Relaxed surfaces of ScInS3 (R3m)

Miller indices refer to the conventional cell with roughly a = 3.8 Å, c = 28.1 Å. A slab's termination, or an adsorbate's site, needn't be the most stable one. Unless it was free, the lattice is the bulk crystal's, which may come from another functional.

A (0001) slab (2 In, 6 S and 2 Sc atoms), relaxed in r2SCAN+rVV10 with the first 4 atoms held:
10
Lattice="3.8354 0 0 -1.9177 3.3216 0 0 0 30.272" pbc="T T F"
In 1.918 1.107 12.571
S 0 0 13.688
S 0 2.214 16.584
Sc 1.918 1.107 17.79
S 0 0 7.477
Sc 0 2.214 8.64
S 1.918 1.107 10.188
S 0 0 19.324
In 0 0 21.707
S 0 2.214 22.861

A (10-17) slab (12 In, 36 S and 12 Sc atoms), relaxed in r2SCAN+rVV10 with the first 24 atoms held:
60
Lattice="7.6708 0 0 -1.9177 11.9792 0 0 0 30.0963" pbc="T T F"
In 1.918 3.2 12.515
In 5.753 3.2 12.515
S 0 4.768 12.637
S 3.835 4.768 12.637
S 1.918 1.365 14.072
S 5.753 1.365 14.072
S 0 9.842 14.14
S 3.835 9.842 14.14
Sc 1.918 11.477 14.204
Sc 5.753 11.477 14.204
In 0 5.349 15.048
In 3.835 5.349 15.048
S 1.918 6.917 15.17
S 5.753 6.917 15.17
S 0 3.514 16.605
S 3.835 3.514 16.605
S 0 0.012 16.673
S 3.835 0.012 16.673
Sc 1.918 1.647 16.737
Sc 5.753 1.647 16.737
In 1.918 7.498 17.581
In 5.753 7.498 17.581
S 0 9.066 17.703
S 3.835 9.066 17.703
S 4.057 0.193 7.549
S 7.443 0.213 7.546
In -0.008 11.225 7.752
S 3.837 6.661 8.182
S 3.838 8.748 8.637
S -0.001 9.127 9.01
S 0.003 5.688 9.059
Sc 1.729 7.307 9.374
Sc 5.945 7.304 9.375
In 3.894 1.024 9.829
In -0.055 1.063 9.817
S 1.934 2.567 10.104
S 5.736 2.669 10.085
S 1.949 11.232 11.516
S 5.721 11.251 11.502
Sc 3.837 9.378 11.71
Sc -0.002 9.456 11.716
S 1.905 7.758 11.752
S 5.767 7.758 11.754
S 1.915 5.5 18.941
S 5.757 5.516 18.963
S 1.921 2.083 19.224
S 5.751 2.067 19.21
Sc -0.033 3.691 19.246
Sc 3.869 3.694 19.247
In -0.001 9.669 20.227
In 3.837 9.764 20.253
S 1.879 11.139 20.593
S 5.792 11.145 20.583
Sc 5.752 5.946 21.413
Sc 1.92 5.954 21.381
S 3.841 7.635 21.522
S -0.004 7.613 21.588
S 0.014 4.267 21.681
S 3.824 4.275 21.687
In 1.909 1.123 21.892

A (10-14) slab (10 In, 30 S and 10 Sc atoms), relaxed in r2SCAN+rVV10 with the first 20 atoms held:
50
Lattice="7.6708 0 0 0 10.1513 0 0 0 29.8439" pbc="T T F"
In 0 5.588 13.428
In 3.835 5.588 13.428
S 0 0.014 13.669
S 3.835 0.014 13.669
S 1.918 7.076 13.937
S 5.753 7.076 13.937
Sc 1.918 1.581 14.14
Sc 5.753 1.581 14.14
S 0 3.423 14.477
S 3.835 3.423 14.477
In 1.918 7.037 16.416
In 5.753 7.037 16.416
S 1.918 1.463 16.658
S 5.753 1.463 16.658
S 0 8.525 16.925
S 3.835 8.525 16.925
Sc 0 3.031 17.128
Sc 3.835 3.031 17.128
S 1.918 4.872 17.466
S 5.753 4.872 17.466
S 3.837 8.606 7.135
S 0.002 7.404 7.721
In 7.67 2.974 7.819
S 2.173 3.867 7.875
S 5.495 3.866 7.876
S 3.839 0.344 8.134
Sc 1.719 8.894 8.436
Sc 5.955 8.891 8.437
S 0 0.611 8.534
In 1.967 4.156 10.28
In 5.702 4.156 10.281
S 0 5.551 10.943
S 3.835 5.65 10.939
S 1.899 8.739 10.856
S 5.774 8.738 10.856
Sc 0.001 0.247 11.22
Sc 3.836 0.16 11.18
S 1.953 2.021 11.491
S 5.719 2.02 11.491
In 0 8.473 19.486
In 3.835 8.612 19.545
S 0 3.021 19.729
S 3.835 3.022 19.71
Sc 1.958 4.705 19.913
Sc 5.713 4.704 19.913
S 1.862 9.899 20.116
S 5.809 9.897 20.117
S 0 6.252 20.524
S 3.835 6.327 20.491
In 0.002 1.088 21.801
